Relaxed surfaces of RhCo5Ta2 (P4/mmm)

Miller indices refer to the conventional cell with roughly a = 5.2 Å, c = 3.6 Å. A slab's termination, or an adsorbate's site, needn't be the most stable one. Unless it was free, the lattice is the bulk crystal's, which may come from another functional.

A (201) slab (25 Co, 5 Rh and 10 Ta atoms, net moment 21.8 μB), relaxed in r2SCAN:
40
Lattice="5.2127 0 0 0 8.964 0 0 0 23.4382" pbc="T T F"
Rh 0 5.873 7.417
Co 2.606 1.462 7.538
Co 1.37 3.595 7.523
Co 3.843 3.595 7.523
Co 1.335 8.153 7.53
Co 3.877 8.153 7.53
Ta 0 1.44 7.558
Ta 2.606 5.89 7.578
Co 1.322 2.186 9.566
Co 3.891 2.186 9.566
Ta 0 4.435 9.557
Co 2.606 4.398 9.569
Co 1.339 6.641 9.584
Co 3.874 6.641 9.584
Rh 0 8.913 9.618
Ta 2.606 8.897 9.638
Rh 0 2.902 11.719
Ta 2.606 2.902 11.719
Co 1.326 5.16 11.664
Co 3.886 5.16 11.664
Ta 0 7.384 11.719
Co 2.606 7.384 11.719
Co 1.326 0.644 11.775
Co 3.886 0.644 11.775
Rh 0 5.855 13.82
Ta 2.606 5.87 13.8
Ta 0 1.368 13.881
Co 2.606 1.405 13.869
Co 1.322 3.617 13.873
Co 3.891 3.617 13.873
Co 1.339 8.126 13.855
Co 3.874 8.126 13.855
Co 1.37 2.208 15.915
Co 3.843 2.208 15.915
Co 2.606 4.341 15.9
Ta 0 4.363 15.88
Co 1.335 6.614 15.909
Co 3.877 6.614 15.909
Ta 2.606 8.878 15.861
Rh 0 8.895 16.022

A (100) slab (10 Co, 2 Rh and 4 Ta atoms, net moment 9.6 μB), relaxed in r2SCAN with the first 8 atoms held:
16
Lattice="3.6463 0 0 0 5.2127 0 0 0 23.9873" pbc="T T F"
Ta 0 0 10.056
Co 0 2.606 10.056
Co 1.823 1.338 11.325
Co 1.823 3.875 11.325
Rh 0 0 12.663
Ta 0 2.606 12.663
Co 1.823 1.338 14.001
Co 1.823 3.875 14.001
Rh 0 0 7.49
Ta 0 2.606 7.684
Co 1.823 1.333 8.751
Co 1.823 3.879 8.751
Ta 0 0 15.298
Co 0 2.606 15.337
Co 1.823 1.457 16.429
Co 1.823 3.755 16.429

A (101) slab (40 Co, 8 Rh and 16 Ta atoms, net moment 36.5 μB), relaxed in r2SCAN:
64
Lattice="5.2127 0 0 0 12.7228 0 0 0 26.8514" pbc="T T F"
Ta 0 10.59 7.653
Co 2.606 10.732 7.658
Co 1.311 12.617 8.212
Co 3.902 12.617 8.212
Co 1.344 6.089 8.349
Co 3.869 6.089 8.349
Rh 0 8.369 8.841
Rh 0 2.077 8.855
Ta 2.606 1.998 8.993
Ta 2.606 8.416 8.976
Co 1.345 4.156 9.638
Co 3.868 4.156 9.638
Co 1.309 10.512 9.692
Co 3.904 10.512 9.692
Co 2.606 12.621 10.386
Ta 0 12.7 10.379
Ta 0 6.306 10.503
Co 2.606 6.334 10.454
Co 1.347 2.044 11.149
Co 3.865 2.044 11.149
Co 1.336 8.398 11.171
Co 3.876 8.398 11.171
Rh 0 4.166 11.949
Ta 2.606 4.205 11.947
Rh 0 10.546 11.946
Ta 2.606 10.523 12.003
Co 1.329 12.688 12.629
Co 3.884 12.688 12.629
Co 1.333 6.322 12.668
Co 3.88 6.322 12.668
Ta 0 2.03 13.441
Co 2.606 2.06 13.42
Ta 0 8.42 13.41
Co 2.606 8.39 13.432
Co 1.333 4.128 14.184
Co 3.88 4.128 14.184
Co 1.329 10.485 14.222
Co 3.884 10.485 14.222
Ta 2.606 12.65 14.849
Ta 2.606 6.245 14.904
Rh 0 6.284 14.902
Rh 0 12.627 14.905
Co 1.336 2.052 15.68
Co 3.876 2.052 15.68
Co 1.347 8.406 15.702
Co 3.865 8.406 15.702
Ta 0 4.145 16.349
Co 2.606 4.116 16.397
Ta 0 10.473 16.473
Co 2.606 10.552 16.466
Co 1.345 6.294 17.213
Co 3.868 6.294 17.213
Co 1.309 12.661 17.159
Co 3.904 12.661 17.159
Ta 2.606 2.035 17.876
Ta 2.606 8.452 17.858
Rh 0 2.081 18.011
Rh 0 8.374 17.997
Co 1.344 4.361 18.503
Co 3.869 4.361 18.503
Co 1.311 10.556 18.64
Co 3.902 10.556 18.64
Co 2.606 12.441 19.193
Ta 0 12.583 19.198

A (110) slab (15 Co, 3 Rh and 6 Ta atoms, net moment 14.2 μB), relaxed in r2SCAN with the first 8 atoms held:
24
Lattice="3.6463 0 0 0 7.3718 0 0 0 24.1642" pbc="T T F"
Rh 0 0 11.136
Co 1.823 1.892 11.136
Co 0 3.686 11.136
Co 1.823 5.479 11.136
Co 1.823 3.686 12.929
Co 1.823 0 13.028
Ta 0 1.843 12.979
Ta 0 5.529 12.979
Rh 0 3.686 7.402
Co 0 0 7.514
Co 1.823 1.804 7.455
Co 1.823 5.568 7.455
Co 1.823 0 9.227
Ta 0 1.913 9.336
Co 1.823 3.686 9.302
Ta 0 5.459 9.336
Co 0 0 14.803
Co 1.823 1.823 14.847
Co 1.823 5.549 14.847
Rh 0 3.686 14.862
Co 1.823 0 16.379
Ta 0 1.715 16.64
Co 1.823 3.686 16.575
Ta 0 5.657 16.64
